Relaxed structures from a DFT study of these cases:
- Mo(CO)6 adsorbed on a full inhibitor layer of hexanethiol (bound by HexSH → C6H13S* + ½ H2; 6.1 per nm²) on bare W(110)
- the reaction [C6H13S]* + Mo(CO)6 → [C6H13S]Mo(CO)5* + CO at a full inhibitor layer of hexanethiol (bound by HexSH → C6H13S* + ½ H2; 6.1 per nm²) on bare W(110)
- the reaction Mo(CO)6 → Mo(CO)5* + CO* at a full inhibitor layer of hexanethiol (bound by HexSH → C6H13S* + ½ H2; 6.1 per nm²) on bare W(110)
- Mo(CO)6 adsorbed on a full inhibitor layer of hexanethiol (bound by HexSH → C6H13S* + ½ H2; 6.1 per nm²), less one molecule per cell, on bare W(110)
- the reaction Mo(CO)6 → Mo(CO)5* + CO* at a full inhibitor layer of hexanethiol (bound by HexSH → C6H13S* + ½ H2; 6.1 per nm²), less one molecule per cell, on bare W(110)
- the reaction [C6H13S]* + Mo(CO)6 → [C6H13S]Mo(CO)5* + CO at a full inhibitor layer of hexanethiol (bound by HexSH → C6H13S* + ½ H2; 6.1 per nm²), less one molecule per cell, on bare W(110)

They can include metastable forms and reference structures, such as a clean host or a free molecule. Learned potentials proposed many of the starting structures, and made any amorphous part.

A slab (C54H104MoO6S8W84), relaxed in r2SCAN+rVV10 with the first 42 atoms held:
257
Lattice="12.9382 0 0 -5.9863 11.47 0 0 0 35" pbc="T T F"
W 3.862 0.273 6
W 11.586 0.819 6
W 6.373 1.365 6
W 1.159 1.912 6
W 8.883 2.458 6
W 3.669 3.004 6
W -1.545 3.55 6
W 6.179 4.096 6
W 0.965 4.643 6
W 8.69 5.189 6
W 3.476 5.735 6
W -1.738 6.281 6
W 5.986 6.827 6
W 0.772 7.374 6
W 8.497 7.92 6
W 3.283 8.466 6
W -1.931 9.012 6
W 5.793 9.558 6
W 0.579 10.104 6
W -4.635 10.651 6
W 3.09 11.197 6
W 0 0 8.235
W 7.724 0.546 8.235
W 2.51 1.092 8.235
W 10.235 1.639 8.235
W 5.021 2.185 8.235
W -0.193 2.731 8.235
W 7.531 3.277 8.235
W 2.317 3.823 8.235
W 10.042 4.37 8.235
W 4.828 4.916 8.235
W -0.386 5.462 8.235
W 7.338 6.008 8.235
W 2.124 6.554 8.235
W -3.09 7.101 8.235
W 4.635 7.647 8.235
W -0.579 8.193 8.235
W 7.145 8.739 8.235
W 1.931 9.285 8.235
W -3.283 9.832 8.235
W 4.441 10.378 8.235
W -0.772 10.924 8.235
W 3.854 0.279 10.459
W 11.591 0.826 10.454
W 6.383 1.366 10.458
W 1.16 1.924 10.496
W 8.887 2.46 10.466
W 3.676 2.993 10.456
W -1.535 3.557 10.497
W 6.176 4.1 10.454
W 0.973 4.655 10.482
W 8.699 5.184 10.459
W 3.479 5.728 10.489
W -1.751 6.282 10.457
W 5.987 6.822 10.465
W 0.765 7.373 10.489
W 8.493 7.929 10.457
W 3.286 8.472 10.485
W -1.926 9.011 10.455
W 5.789 9.549 10.486
W 0.574 10.102 10.465
W -4.635 10.655 10.466
W 3.084 11.189 10.486
W 7.711 0.555 12.619
W 2.498 1.087 12.646
W 5.032 2.196 12.643
W -0.233 2.665 12.617
W 7.532 3.29 12.647
W 10.044 4.358 12.649
W 4.837 4.916 12.619
W 7.358 6.016 12.642
W 2.159 6.611 12.605
W -3.085 7.116 12.642
W -0.582 8.203 12.622
W 7.158 8.73 12.617
W -3.272 9.839 12.648
W 4.47 10.424 12.625
W -0.774 10.946 12.641
W 0.018 0.011 12.69
W 10.236 1.66 12.689
W 2.346 3.812 12.766
W -0.407 5.482 12.767
W 4.66 7.659 12.775
W 1.932 9.313 12.773
S 1.355 5.279 14.403
S 8.484 2.017 14.493
S 3.482 2.381 14.528
S -2.2 5.834 14.523
S 5.816 6.151 14.537
S 3.701 9.158 14.522
S 0.057 9.645 14.535
S -4.848 10.088 14.495
H 6.585 1.229 15.741
H 6.009 4.072 15.747
H 8.237 8.017 15.714
H 3.391 0.306 15.762
H 10.284 0.343 15.799
H 8.95 4.843 15.803
H -1.876 8.917 15.779
H 5.774 10.915 15.809
H 4.393 4.773 15.95
H 6.629 8.74 15.906
C 7.702 8.944 15.941
H 7.965 0.135 15.953
H 1.892 1.243 15.958
C 7.655 1.183 15.963
C 2.984 1.298 15.981
H 10.465 3.931 15.996
C 10.022 4.931 16.004
C 5.463 4.994 15.97
H -0.526 7.787 15.994
C -0.805 8.844 15.993
C 1.327 5.222 16.246
C 4.046 9.742 16.283
C 4.831 11.032 16.351
H 1.802 4.274 16.511
H 0.269 5.172 16.515
H 3.068 6.445 16.535
H 1.569 7.34 16.513
H 3.056 9.824 16.742
H 4.569 8.903 16.752
C 2.026 6.411 16.872
H -0.112 1.188 17.198
C 8.034 1.889 17.249
H 4.607 1.952 17.226
H 11.342 2.099 17.194
H 7.672 2.924 17.217
H 6.977 5.828 17.242
H -3.036 6.704 17.211
C -4.807 9.581 17.246
H -3.721 9.731 17.237
H -0.707 10.605 17.216
C 3.513 1.883 17.273
H 9.125 1.956 17.318
C -2.612 5.695 17.277
C 5.893 5.654 17.263
H 5.434 6.649 17.33
C -0.391 9.555 17.265
H 0.705 9.577 17.324
H -5.246 10.581 17.325
H 3.156 2.915 17.38
H -1.527 5.836 17.367
C 11.099 0.039 17.774
C 11.897 1.341 17.764
H 10.158 0.186 18.321
H 5.663 10.741 18.332
C 1.963 6.343 18.395
H 8.21 7.776 18.434
H 6.651 8.572 18.447
H 3.528 0.082 18.465
H 7.818 0.142 18.497
H 2.005 0.94 18.492
C 3.092 1.087 18.505
H 6.401 1.17 18.469
C 7.498 1.193 18.498
H 5.978 3.856 18.457
H 10.158 3.95 18.531
H 4.429 4.665 18.484
C 5.51 4.848 18.498
H 8.72 4.943 18.507
C 9.815 4.992 18.53
H -0.644 7.84 18.535
C 7.732 8.763 18.472
H -2.04 8.89 18.489
C -0.943 8.895 18.522
H 1.025 3.04 18.554
H -0.474 3.958 18.562
H 2.4 5.398 18.741
H 0.914 6.319 18.718
H 3.724 7.527 18.743
H 2.238 8.451 18.717
C -0.71 1.884 19.147
C 0.084 3.181 19.091
C 2.675 7.507 19.067
H -0.15 1.129 19.71
H 11.3 2.041 19.709
C 3.493 1.775 19.804
H 4.582 1.907 19.826
C 7.966 1.866 19.782
H 9.064 1.874 19.803
H 3.073 2.79 19.818
H 7.664 2.921 19.771
C 5.884 5.54 19.801
C -2.662 5.677 19.81
H -1.566 5.735 19.813
H 6.969 5.703 19.836
H 5.437 6.542 19.822
H -3.013 6.717 19.817
C -4.844 9.461 19.777
C -0.471 9.564 19.806
H 0.626 9.579 19.826
H -3.77 9.683 19.784
H -5.347 10.436 19.815
H -0.78 10.618 19.811
H 0.321 3.561 20.088
C 2.616 7.456 20.587
H 3.056 6.514 20.934
H 1.567 7.438 20.907
H 4.389 8.649 20.95
H 2.898 9.58 20.911
H 3.448 0.014 21.037
H 1.953 0.918 21.031
H 6.353 1.161 21.018
H 5.9 3.776 21.029
H 4.362 4.596 20.983
C 5.443 4.771 21.038
H 8.212 7.68 20.981
H -0.702 7.815 21.028
H 6.655 8.47 21.029
C 7.733 8.666 21.024
H 7.785 0.162 21.081
C 3.043 1.032 21.054
C 7.448 1.205 21.051
H 10.178 3.937 21.063
H 8.717 4.896 21.067
C 9.811 4.97 21.076
H -2.082 8.88 21.052
C -0.986 8.873 21.061
C 3.333 8.63 21.234
O 5 11.403 21.543
C 3.46 1.729 22.342
C 7.896 1.928 22.314
H 7.548 2.964 22.323
C 5.78 5.493 22.334
H 3.28 8.59 22.325
C -4.808 9.377 22.31
C -0.468 9.506 22.343
H 4.546 1.846 22.394
H 8.987 1.957 22.376
H 3.023 2.73 22.405
C -2.67 5.664 22.352
H -1.579 5.703 22.406
H 6.857 5.664 22.425
H 5.294 6.471 22.371
H -3.035 6.694 22.392
H 0.624 9.467 22.379
H -3.729 9.551 22.354
H -5.292 10.355 22.375
H -0.757 10.558 22.412
C 4.955 11.322 22.683
H 3.141 1.17 23.224
H 7.516 1.443 23.215
H 5.457 4.929 23.211
H 9.908 5.145 23.242
H 7.851 8.801 23.194
H -0.847 8.996 23.231
O 5.504 8.06 24.601
C 5.291 9.182 24.635
O 1.765 10.511 24.655
C 2.88 10.762 24.666
Mo 4.887 11.192 24.731
C -0.053 0.126 24.844
C 10.457 1.732 24.843
O 1.064 0.349 24.922
O 10.227 2.848 24.916
C 4.818 11.073 26.782
O 4.781 11.007 27.921

A slab (C54H104MoO6S8W84), relaxed in r2SCAN+rVV10 with the first 42 atoms held:
257
Lattice="12.9382 0 0 -5.9863 11.47 0 0 0 35" pbc="T T F"
W 3.862 0.273 6
W 11.586 0.819 6
W 6.373 1.365 6
W 1.159 1.912 6
W 8.883 2.458 6
W 3.669 3.004 6
W -1.545 3.55 6
W 6.179 4.096 6
W 0.965 4.643 6
W 8.69 5.189 6
W 3.476 5.735 6
W -1.738 6.281 6
W 5.986 6.827 6
W 0.772 7.374 6
W 8.497 7.92 6
W 3.283 8.466 6
W -1.931 9.012 6
W 5.793 9.558 6
W 0.579 10.104 6
W -4.635 10.651 6
W 3.09 11.197 6
W 0 0 8.235
W 7.724 0.546 8.235
W 2.51 1.092 8.235
W 10.235 1.639 8.235
W 5.021 2.185 8.235
W -0.193 2.731 8.235
W 7.531 3.277 8.235
W 2.317 3.823 8.235
W 10.042 4.37 8.235
W 4.828 4.916 8.235
W -0.386 5.462 8.235
W 7.338 6.008 8.235
W 2.124 6.554 8.235
W -3.09 7.101 8.235
W 4.635 7.647 8.235
W -0.579 8.193 8.235
W 7.145 8.739 8.235
W 1.931 9.285 8.235
W -3.283 9.832 8.235
W 4.441 10.378 8.235
W -0.772 10.924 8.235
W 3.853 0.287 10.422
W 6.392 1.363 10.45
W 3.686 2.995 10.446
W 8.698 5.174 10.434
W 6.007 6.798 10.425
W 8.485 7.911 10.425
W 0.551 10.123 10.443
W 11.596 0.809 10.496
W 1.164 1.928 10.491
W 8.899 2.453 10.494
W -1.547 3.555 10.467
W 6.197 4.087 10.459
W 0.979 4.663 10.483
W 3.486 5.748 10.514
W -1.746 6.296 10.455
W 0.758 7.395 10.538
W 3.274 8.462 10.477
W -1.938 9.027 10.472
W 5.791 9.547 10.505
W -4.621 10.663 10.469
W 3.09 11.184 10.506
W 5.035 2.2 12.611
W 10.065 4.357 12.641
W 4.904 4.865 12.637
W 7.425 5.958 12.631
W -3.095 7.066 12.581
W 7.158 8.611 12.599
W -3.324 9.888 12.618
W 4.319 10.207 12.647
W -0.859 10.987 12.621
W 7.688 0.554 12.674
W 2.49 1.161 12.702
W -0.12 2.78 12.672
W 7.574 3.227 12.679
W 2.416 3.938 12.716
W -0.404 5.52 12.705
W 2.159 6.651 12.707
W 4.815 7.518 12.741
W 1.702 9.406 12.742
W 10.352 1.604 12.786
W -0.69 8.304 12.758
W 6.91 11.379 12.861
C 0.861 1.389 13.96
C 11.222 0.045 14.062
C 10.489 2.969 14.339
S 3.149 8.294 14.264
S 1.249 5.165 14.434
S 3.542 2.515 14.514
S 5.882 6.192 14.533
S -1.598 6.828 14.501
S -4.993 9.861 14.475
S 0.075 9.959 14.596
O 0.365 2.325 14.709
O 10.34 4.151 14.744
S 7.982 1.801 14.766
O 4.616 10.736 14.926
H 9.301 6.04 15.528
H 5.758 1.746 15.69
H -3.417 7.795 15.734
C -2.945 6.818 15.849
Mo 10.329 1.285 15.871
H 5.599 4.246 15.899
H 4.116 5.196 15.861
H 3.689 0.616 15.977
H 2.066 1.34 16.031
H -0.343 4.428 16.013
C 5.198 5.254 16.002
H 1.718 7.775 16.026
C 2.798 7.915 16.028
H -1.715 9.302 16.032
C 3.131 1.551 16.087
C 6.75 1.575 16.107
C 0.73 4.583 16.142
H 7.167 8.22 16.05
C 7.253 9.308 16.1
H 6.251 9.747 16.085
H 1.198 3.606 16.211
H 3.268 6.945 16.178
C -0.639 9.327 16.227
H -0.278 8.303 16.312
H 6.849 0.523 16.359
C 12.09 1.21 16.675
H 2.788 9.888 16.89
C 10.342 2.822 17.031
C 3.23 8.907 17.085
H 4.315 9.053 17.064
H 8.141 2.763 17.219
H -1.779 5.663 17.209
C -2.383 6.569 17.226
H 5.324 7.003 17.242
H -4.608 10.82 17.194
C 3.483 2.318 17.345
C 7.1 2.451 17.305
H 2.981 3.292 17.334
H 6.523 3.376 17.288
C 1.051 5.439 17.337
C 5.612 5.946 17.288
H 0.538 6.405 17.286
C -4.876 9.767 17.294
O 0.089 1.29 17.367
H 4.553 2.53 17.374
H 2.122 5.646 17.388
H 6.706 5.935 17.358
H -3.938 9.203 17.356
H -0.719 11.148 17.373
H -1.729 7.391 17.514
C -0.308 10.14 17.462
H 0.776 10.248 17.566
C 9.92 0.604 17.675
O 10.448 3.616 17.878
H 8.881 5.514 18.089
C 9.476 6.409 18.298
H 8.788 7.263 18.276
H 1.698 8.21 18.434
C 2.787 8.343 18.441
H -0.441 4.443 18.535
H 3.927 5.324 18.497
H 3.202 7.335 18.549
H 6.389 10.259 18.54
H 3.552 0.573 18.615
H 7.427 0.785 18.618
H 1.993 1.365 18.563
C 3.066 1.558 18.606
C 6.927 1.757 18.648
H 1.141 3.73 18.644
H 5.308 4.27 18.62
C 0.621 4.693 18.601
C 5.022 5.323 18.552
H 6.819 8.556 18.578
C 7.242 9.57 18.567
H -1.957 9.409 18.65
C -0.864 9.485 18.728
O 9.874 0.451 18.827
H 5.87 1.541 18.832
H -0.492 8.455 18.796
H 8.561 2.768 19.604
H 2.726 10.156 19.599
H -2.145 5.441 19.685
C -2.83 6.296 19.682
C 3.178 9.164 19.659
H 4.261 9.339 19.658
C 7.502 2.566 19.802
H 7.011 3.547 19.849
C 5.481 6.047 19.811
H 6.575 6.095 19.809
H 0.339 6.432 19.841
H 5.136 7.088 19.786
C -4.905 9.788 19.847
H -4.424 10.772 19.82
C 3.391 2.297 19.899
H 2.964 3.306 19.863
C 0.884 5.479 19.876
H 1.947 5.744 19.938
H -2.215 7.185 19.868
H -4.093 9.05 19.9
H 4.473 2.439 19.994
C -0.5 10.212 20.016
H -0.871 11.242 19.983
H 0.59 10.291 20.097
H 8.52 5.235 20.664
C 9.113 6.142 20.823
H 8.407 6.981 20.804
H 3.192 7.506 21.036
H 1.679 8.377 20.988
C 2.767 8.513 20.973
H 3.252 0.547 21.138
H 7.874 0.893 21.085
H 1.781 1.49 21.074
C 2.873 1.576 21.138
C 7.366 1.863 21.146
H 5.366 4.346 21.119
H -0.579 4.448 21.062
C 0.481 4.715 21.131
H 3.917 5.319 21.101
C 5.012 5.383 21.1
H 6.607 8.731 21.054
C 7.164 9.676 21.093
H 6.411 10.472 21.071
H 1.025 3.765 21.161
H -2.147 9.464 21.175
H 6.31 1.638 21.336
H -0.705 8.475 21.263
C -1.055 9.515 21.252
H 8.998 2.885 22.137
H 2.785 10.341 22.14
H -2.469 5.224 22.246
C -3.147 6.078 22.185
C 3.204 9.332 22.18
H 4.292 9.436 22.206
C 7.938 2.674 22.3
C 5.49 6.107 22.35
C 3.266 2.265 22.437
H 7.424 3.635 22.398
C 0.738 5.503 22.408
H 6.582 6.163 22.374
H 0.177 6.441 22.409
H -2.557 6.98 22.369
H 5.11 7.131 22.385
C -4.98 9.742 22.39
H 4.354 2.327 22.535
H 2.879 3.287 22.476
H 1.798 5.757 22.506
H -4.265 8.918 22.452
H -4.415 10.676 22.459
C -0.662 10.201 22.552
H -1.021 11.233 22.577
H 0.425 10.228 22.667
H 9.065 5.983 22.995
H 2.886 8.873 23.118
H 2.883 1.731 23.309
H 7.843 2.147 23.251
H 0.446 4.939 23.296
H 5.161 5.598 23.258
H 7.307 9.681 23.264
H -1.078 9.683 23.419

A slab (C54H104MoO6S8W84), relaxed in r2SCAN+rVV10 with the first 42 atoms held:
257
Lattice="12.9382 0 0 -5.9863 11.47 0 0 0 35" pbc="T T F"
W 3.862 0.273 6
W 11.586 0.819 6
W 6.373 1.365 6
W 1.159 1.912 6
W 8.883 2.458 6
W 3.669 3.004 6
W -1.545 3.55 6
W 6.179 4.096 6
W 0.965 4.643 6
W 8.69 5.189 6
W 3.476 5.735 6
W -1.738 6.281 6
W 5.986 6.827 6
W 0.772 7.374 6
W 8.497 7.92 6
W 3.283 8.466 6
W -1.931 9.012 6
W 5.793 9.558 6
W 0.579 10.104 6
W -4.635 10.651 6
W 3.09 11.197 6
W 0 0 8.235
W 7.724 0.546 8.235
W 2.51 1.092 8.235
W 10.235 1.639 8.235
W 5.021 2.185 8.235
W -0.193 2.731 8.235
W 7.531 3.277 8.235
W 2.317 3.823 8.235
W 10.042 4.37 8.235
W 4.828 4.916 8.235
W -0.386 5.462 8.235
W 7.338 6.008 8.235
W 2.124 6.554 8.235
W -3.09 7.101 8.235
W 4.635 7.647 8.235
W -0.579 8.193 8.235
W 7.145 8.739 8.235
W 1.931 9.285 8.235
W -3.283 9.832 8.235
W 4.441 10.378 8.235
W -0.772 10.924 8.235
W 0.797 7.359 10.437
W 3.861 0.247 10.483
W 11.588 0.831 10.474
W 6.373 1.375 10.476
W 1.184 1.922 10.466
W 8.867 2.455 10.481
W 3.688 2.998 10.459
W -1.542 3.548 10.454
W 6.179 4.104 10.462
W 0.961 4.639 10.475
W 8.7 5.196 10.465
W 3.482 5.737 10.516
W -1.761 6.287 10.453
W 5.989 6.834 10.47
W 8.503 7.943 10.487
W 3.279 8.475 10.491
W -1.932 9.005 10.453
W 5.785 9.538 10.472
W 0.584 10.132 10.474
W -4.645 10.659 10.454
W 3.075 11.219 10.454
W 2.522 1.085 12.609
W 5.019 2.205 12.63
W 4.848 4.915 12.639
W -0.404 5.483 12.602
W 7.351 6.033 12.618
W -0.582 8.163 12.555
W 7.147 8.734 12.642
W 1.947 9.272 12.648
W -5.926 11.466 12.622
W 10.282 1.685 12.692
W -0.177 2.695 12.671
W 7.525 3.273 12.671
W 10.015 4.389 12.675
W 2.102 6.535 12.734
W -3.092 7.06 12.736
W 4.511 10.431 12.677
W -0.766 10.925 12.666
W 7.712 0.538 12.845
W 2.384 3.82 12.76
W 4.629 7.671 12.803
W -3.299 9.827 12.772
C 1.177 10.798 14.338
C 11.436 2.18 14.363
S 1.091 5.044 14.405
S -1.581 9.286 14.397
S 3.38 2.372 14.519
S 5.83 6.332 14.499
S 2.798 7.983 14.482
S -4.945 10.095 14.537
C 4.882 9.869 14.557
S 7.828 2.138 14.791
O -0.401 2.649 14.776
S -2.719 5.694 14.773
O 0.977 10.395 15.447
Mo 9.988 1.171 15.592
H 4.044 5.124 15.63
H 8.58 8.098 15.649
H 7.982 5.759 15.744
O 5.072 9.507 15.659
H 2.906 0.381 15.777
H 5.635 2.349 15.753
H 5.62 4.346 15.844
H 1.566 1.528 15.876
C 5.092 5.298 15.884
H 6.862 8.424 15.865
C 7.856 8.857 15.943
C 2.647 1.423 15.975
C 6.567 1.928 16.126
H 1.091 3.465 16.131
C 8.944 5.401 16.109
H 1.206 7.484 16.092
H 6.443 0.85 16.235
H 8.893 4.319 16.207
C 1.236 4.539 16.192
C 2.284 7.587 16.213
H -0.704 8.06 16.195
C -1.53 8.773 16.196
H -2.448 8.201 16.311
C 11.656 0.63 16.425
H 2.71 6.606 16.408
H 2.271 4.74 16.465
C 10.384 2.554 16.818
H -0.77 4.919 16.794
O 12.595 0.562 17.107
H 4.857 7.032 17.136
H 2.158 9.518 17.121
C 0.237 5.131 17.153
C 5.293 6.03 17.197
H 0.337 6.215 17.234
H -0.394 10.292 17.212
H -4.753 10.573 17.195
H -2.129 10.588 17.203
C 9.32 0.324 17.27
C 3.195 1.918 17.3
H 3.163 3.012 17.333
H 6.366 6.188 17.344
C 2.625 8.557 17.32
C -4.838 9.494 17.302
C -1.368 9.809 17.29
H 4.248 1.641 17.367
C 7.056 2.559 17.424
H 8.146 2.555 17.427
C 9.366 6.072 17.415
H 9.084 7.126 17.384
H 3.7 8.732 17.373
H 6.768 3.612 17.469
H -2.482 6.052 17.501
O 10.766 3.294 17.639
H -3.878 9.154 17.688
H 6.053 9.527 17.981
H 3.633 5.18 18.286
C 7.029 9.195 18.347
H 1.371 1.544 18.389
H 0.276 3.42 18.438
H 5.11 4.261 18.43
C 4.72 5.284 18.4
O 3.205 11.469 18.376
C 2.442 1.367 18.513
C 0.445 4.497 18.528
H 6.955 8.112 18.5
H 2.558 0.279 18.561
H 6.799 0.753 18.554
H 7.7 5.317 18.582
H 1.037 7.879 18.616
C -1.506 9.108 18.646
C 6.605 1.823 18.68
C 8.779 5.462 18.687
C 2.126 7.988 18.65
H -0.866 8.219 18.665
H 5.527 1.923 18.819
H 9.2 4.465 18.837
H 1.489 4.629 18.839
H 2.521 6.974 18.791
H -2.522 8.721 18.762
H -1.489 5.105 19.214
H -5.631 10.966 19.526
C -0.469 5.074 19.601
C 5.026 5.975 19.724
H 4.611 6.99 19.719
H 2.089 9.845 19.738
C 7.349 9.881 19.669
H -1.678 10.958 19.748
C 2.909 1.986 19.825
H 8.397 2.291 19.771
H 2.748 3.07 19.789
H -0.171 6.11 19.805
H 6.111 6.1 19.823
H 8.473 7.258 19.847
C -1.183 9.984 19.849
H 3.989 1.85 19.944
C 7.312 2.318 19.933
C 9.048 6.325 19.917
H -2.837 6.628 19.932
C 2.508 8.841 19.85
H 3.594 8.982 19.855
H -0.108 10.196 19.879
H -0.787 2.301 20.003
H -4.551 9.653 19.953
H 7.055 3.369 20.109
H 10.687 3.101 20.536
H 5.397 9.743 20.543
C -1.2 2.939 20.788
H 3.408 5.11 20.843
C 6.426 9.484 20.813
H 1.131 1.526 20.941
H 4.891 4.186 20.911
C -0.46 4.269 20.9
C 4.497 5.21 20.931
H 6.447 8.394 20.936
H 7.276 0.457 20.99
H 2.397 0.332 21.098
C 2.214 1.412 21.051
H -2.71 9.197 21.137
C 6.969 1.494 21.166
H 0.577 4.095 21.212
H 7.683 5.272 21.201
C 8.719 5.626 21.229
H 0.972 8.191 21.207
H -1.207 8.313 21.202
C 2.066 8.25 21.181
C -1.621 9.328 21.154
H 5.88 1.467 21.296
H 9.335 4.726 21.322
H 2.424 7.218 21.262
H -1.16 2.383 21.728
H -0.92 4.866 21.695
H 6.702 11.245 22.047
C 6.792 10.159 22.128
H 8.714 2.032 22.331
C 2.672 2.072 22.345
H 2.444 3.142 22.341
C 4.848 5.871 22.257
H 4.455 6.889 22.306
H 2.223 10.103 22.299
C 7.626 2.021 22.433
H 5.93 5.933 22.392
C 8.921 6.521 22.444
H 8.292 7.414 22.382
C 2.569 9.068 22.364
H 3.662 9.098 22.378
H -5.113 9.936 22.411
C -1.216 10.11 22.393
H -1.641 11.117 22.376
H 3.753 1.973 22.478
H -2.979 6.857 22.513
H -0.131 10.213 22.456
H 7.304 3.045 22.643
H 6.146 9.83 22.945
H 4.438 5.313 23.102
H 2.186 1.63 23.217
H 7.377 1.408 23.302
H 2.23 8.659 23.317
H -1.56 9.62 23.307
H 8.675 6.002 23.372
